Relaxed surfaces of MgAg6Al3 (P21/m)

Miller indices refer to the conventional cell with roughly a = 7.6 Å, b = 4.6 Å, c = 10.0 Å, beta = 109.1°. A slab's termination, or an adsorbate's site, needn't be the most stable one. Unless it was free, the lattice is the bulk crystal's, which may come from another functional.

A (010) slab (36 Ag, 18 Al and 6 Mg atoms), relaxed in r2SCAN:
60
Lattice="7.6594 0 0 -3.3398 9.4617 0 0 0 25.9251" pbc="T T F"
Mg 6.505 3.21 6.962
Ag 1.67 4.157 7.115
Ag 4.363 5.263 7.088
Ag -0.533 6.192 7.091
Al -2.811 7.987 7.114
Ag 5.947 0.208 7.204
Ag 1.006 1.219 7.213
Ag 3.732 2.111 7.154
Al 2.139 6.924 7.201
Al -0.063 8.878 7.154
Al 7.112 1.502 9.421
Al 2.139 2.596 9.414
Ag 4.842 3.417 9.415
Ag -0.063 4.3 9.423
Mg -2.123 6.243 9.448
Al 4.395 0.67 9.467
Ag 2.664 5.386 9.495
Ag 0.651 7.392 9.536
Ag 3.409 8.159 9.568
Ag -1.57 9.153 9.573
Ag 3.689 2.095 11.742
Mg 6.464 3.245 11.747
Ag 5.916 0.303 11.804
Ag 0.941 1.29 11.799
Ag 1.672 4.089 11.783
Ag 4.395 5.173 11.813
Ag -0.499 6.08 11.827
Al 2.183 6.868 11.845
Al -2.772 7.936 11.845
Al -0.053 8.792 11.841
Al 4.373 0.669 14.084
Al 7.092 1.526 14.08
Al 2.136 2.594 14.08
Ag 4.819 3.382 14.098
Ag -0.076 4.288 14.113
Ag 2.648 5.373 14.142
Ag 3.379 8.172 14.126
Ag -1.597 9.159 14.121
Mg -2.144 6.216 14.178
Ag 0.63 7.367 14.183
Ag 5.889 0.309 16.352
Ag 0.91 1.302 16.357
Ag 3.669 2.069 16.389
Ag 1.656 4.076 16.431
Mg 6.442 3.219 16.478
Ag 4.383 5.162 16.502
Ag -0.522 6.044 16.51
Al 2.18 6.866 16.511
Al -2.793 7.96 16.504
Al -0.076 8.792 16.458
Al 2.18 2.537 18.724
Ag 3.314 8.242 18.712
Ag -1.627 9.254 18.721
Al 4.383 0.583 18.771
Al 7.13 1.475 18.811
Ag 4.852 3.27 18.834
Ag -0.043 4.198 18.837
Ag 2.649 5.305 18.81
Ag 0.588 7.351 18.771
Mg -2.185 6.252 18.963

A (101) slab (36 Ag, 18 Al and 6 Mg atoms), relaxed in r2SCAN:
60
Lattice="4.6101 0 0 0 14.5088 0 0 0 27.9538" pbc="T T F"
Ag 1.153 4.342 7.33
Ag 1.153 1.372 7.383
Al 1.153 7.359 7.487
Ag 1.153 13.027 7.622
Ag 1.153 10.172 7.691
Al 3.458 0.019 7.992
Ag 3.458 8.559 8.018
Al 3.458 11.618 8.021
Mg 3.458 5.683 8.077
Ag 3.458 2.794 8.151
Mg 1.153 3.005 9.782
Ag 1.153 5.852 9.839
Ag 1.153 0.111 9.976
Al 1.153 8.651 9.975
Al 1.153 11.632 9.978
Ag 3.458 10.166 10.455
Ag 3.458 13.023 10.547
Al 3.458 1.386 10.632
Ag 3.458 4.316 10.738
Ag 3.458 7.308 10.659
Ag 1.153 10.139 12.254
Al 1.153 13.164 12.334
Ag 1.153 1.527 12.439
Ag 1.153 7.192 12.378
Ag 1.153 4.352 12.48
Ag 3.458 14.433 13.043
Al 3.458 2.894 13.071
Al 3.458 5.837 13.082
Mg 3.458 11.509 13.088
Ag 3.458 8.655 13.23
Ag 1.153 11.661 14.724
Al 1.153 2.912 14.883
Ag 1.153 5.883 14.911
Mg 1.153 8.806 14.865
Al 1.153 14.478 14.871
Ag 3.458 1.455 15.474
Ag 3.458 4.28 15.515
Al 3.458 7.152 15.62
Ag 3.458 13.123 15.576
Ag 3.458 10.176 15.7
Ag 1.153 1.491 17.216
Al 1.153 4.421 17.322
Ag 1.153 13.007 17.295
Ag 1.153 7.293 17.407
Ag 1.153 10.149 17.499
Ag 3.458 5.696 17.978
Al 3.458 8.683 17.976
Al 3.458 11.665 17.978
Ag 3.458 14.463 18.115
Mg 3.458 2.801 18.172
Ag 1.153 3.013 19.803
Mg 1.153 0.123 19.876
Al 1.153 8.697 19.933
Ag 1.153 11.757 19.935
Al 1.153 5.788 19.962
Ag 3.458 7.289 20.332
Ag 3.458 10.143 20.263
Al 3.458 12.957 20.467
Ag 3.458 1.464 20.624
Ag 3.458 4.434 20.57

A (001) slab (24 Ag, 12 Al and 4 Mg atoms), relaxed in r2SCAN:
40
Lattice="4.6101 0 0 0 7.6594 0 0 0 32.751" pbc="T T F"
Ag 3.458 1.671 7.388
Al 1.153 0.289 7.778
Al 1.153 2.948 8.223
Ag 3.458 4.299 8.272
Ag 3.458 7.006 8.856
Al 1.153 5.539 9.339
Mg 3.458 2.113 10.116
Ag 1.153 0.512 10.427
Ag 3.458 5.103 10.974
Ag 1.153 3.345 11.135
Ag 3.458 0.1 12.156
Ag 1.153 6.015 12.296
Ag 3.458 2.901 12.925
Mg 1.153 1.281 13.188
Al 3.458 5.528 13.767
Ag 1.153 4 14.303
Al 3.458 0.54 14.906
Ag 1.153 6.728 15.09
Al 3.458 3.257 15.663
Ag 1.153 1.771 16.089
Ag 3.458 5.888 16.661
Al 1.153 4.403 17.088
Ag 3.458 0.931 17.661
Al 1.153 7.12 17.845
Ag 3.458 3.66 18.448
Al 1.153 2.131 18.984
Mg 3.458 6.379 19.563
Ag 1.153 4.758 19.826
Ag 3.458 1.644 20.455
Ag 1.153 7.56 20.595
Ag 3.458 4.315 21.616
Ag 1.153 2.556 21.777
Ag 3.458 7.148 22.324
Mg 1.153 5.546 22.635
Al 3.458 2.12 23.412
Ag 1.153 0.653 23.895
Ag 1.153 3.36 24.479
Al 3.458 4.711 24.528
Al 3.458 7.371 24.973
Ag 1.153 5.989 25.363

A (10-4) slab (60 Ag, 30 Al and 10 Mg atoms), relaxed in r2SCAN with the first 40 atoms held:
100
Lattice="4.6101 0 0 0 28.8911 0 0 0 25.4448" pbc="T T F"
Ag 3.458 1.354 10.524
Mg 3.458 7.262 10.524
Ag 3.458 13.094 10.567
Ag 3.458 15.965 10.629
Al 3.458 21.635 10.557
Ag 3.458 27.316 10.583
Ag 3.458 4.264 10.673
Ag 3.458 10.244 10.72
Al 3.458 18.802 10.669
Al 3.458 24.532 10.709
Al 1.153 4.302 12.227
Ag 1.153 18.59 12.217
Al 1.153 10.032 12.267
Ag 1.153 12.869 12.308
Ag 1.153 24.571 12.263
Ag 1.153 1.518 12.353
Al 1.153 7.199 12.379
Ag 1.153 15.74 12.369
Mg 1.153 21.573 12.412
Ag 1.153 27.48 12.412
Mg 3.458 0.025 13.033
Ag 3.458 23.008 13.033
Ag 3.458 5.857 13.076
Ag 3.458 8.728 13.137
Al 3.458 14.398 13.065
Ag 3.458 20.079 13.092
Ag 3.458 3.007 13.228
Al 3.458 11.565 13.178
Al 3.458 17.295 13.218
Ag 3.458 25.918 13.182
Ag 1.153 11.353 14.725
Al 1.153 25.956 14.736
Al 1.153 2.795 14.775
Ag 1.153 5.632 14.816
Ag 1.153 17.334 14.771
Ag 1.153 8.503 14.878
Mg 1.153 14.336 14.921
Ag 1.153 20.243 14.921
Ag 1.153 23.173 14.861
Al 1.153 28.853 14.888
Mg 1.153 7.152 7.345
Ag 1.153 10.123 7.35
Ag 1.153 4.179 7.383
Al 1.153 18.84 7.447
Ag 1.153 1.296 7.492
Ag 1.153 13.066 7.489
Ag 1.153 16.013 7.508
Al 1.153 21.684 7.507
Al 1.153 24.51 7.484
Ag 1.153 27.325 7.468
Mg 3.458 14.532 7.833
Ag 3.458 20.344 7.835
Ag 3.458 23.192 7.898
Al 3.458 28.792 7.93
Ag 3.458 8.625 8.038
Al 3.458 25.967 8.049
Al 3.458 2.81 8.056
Ag 3.458 5.625 8.074
Ag 3.458 11.547 8.123
Ag 3.458 17.564 8.15
Al 1.153 11.52 9.705
Ag 1.153 2.903 9.841
Al 1.153 17.285 9.844
Ag 1.153 5.829 9.909
Ag 1.153 8.724 9.884
Al 1.153 14.43 9.861
Ag 1.153 20.155 9.897
Ag 1.153 22.996 9.929
Ag 1.153 25.861 9.869
Mg 1.153 28.828 9.93
Ag 3.458 1.442 15.548
Ag 3.458 15.768 15.536
Mg 3.458 21.66 15.514
Ag 3.458 27.492 15.516
Al 3.458 4.312 15.601
Al 3.458 7.167 15.584
Ag 3.458 12.873 15.561
Ag 3.458 18.694 15.603
Ag 3.458 24.628 15.576
Al 3.458 10.077 15.74
Ag 1.153 4.033 17.295
Ag 1.153 10.05 17.322
Ag 1.153 12.972 17.407
Ag 1.153 15.973 17.37
Al 1.153 18.787 17.389
Al 1.153 24.521 17.396
Al 1.153 21.696 17.515
Ag 1.153 27.297 17.546
Ag 1.153 1.253 17.61
Mg 1.153 7.065 17.612
Ag 3.458 5.584 17.936
Al 3.458 28.804 17.938
Al 3.458 2.757 17.998
Ag 3.458 8.531 17.956
Ag 3.458 20.301 17.953
Ag 3.458 23.164 17.977
Al 3.458 25.978 17.961
Ag 3.458 11.474 18.095
Mg 3.458 14.445 18.1
Ag 3.458 17.418 18.062
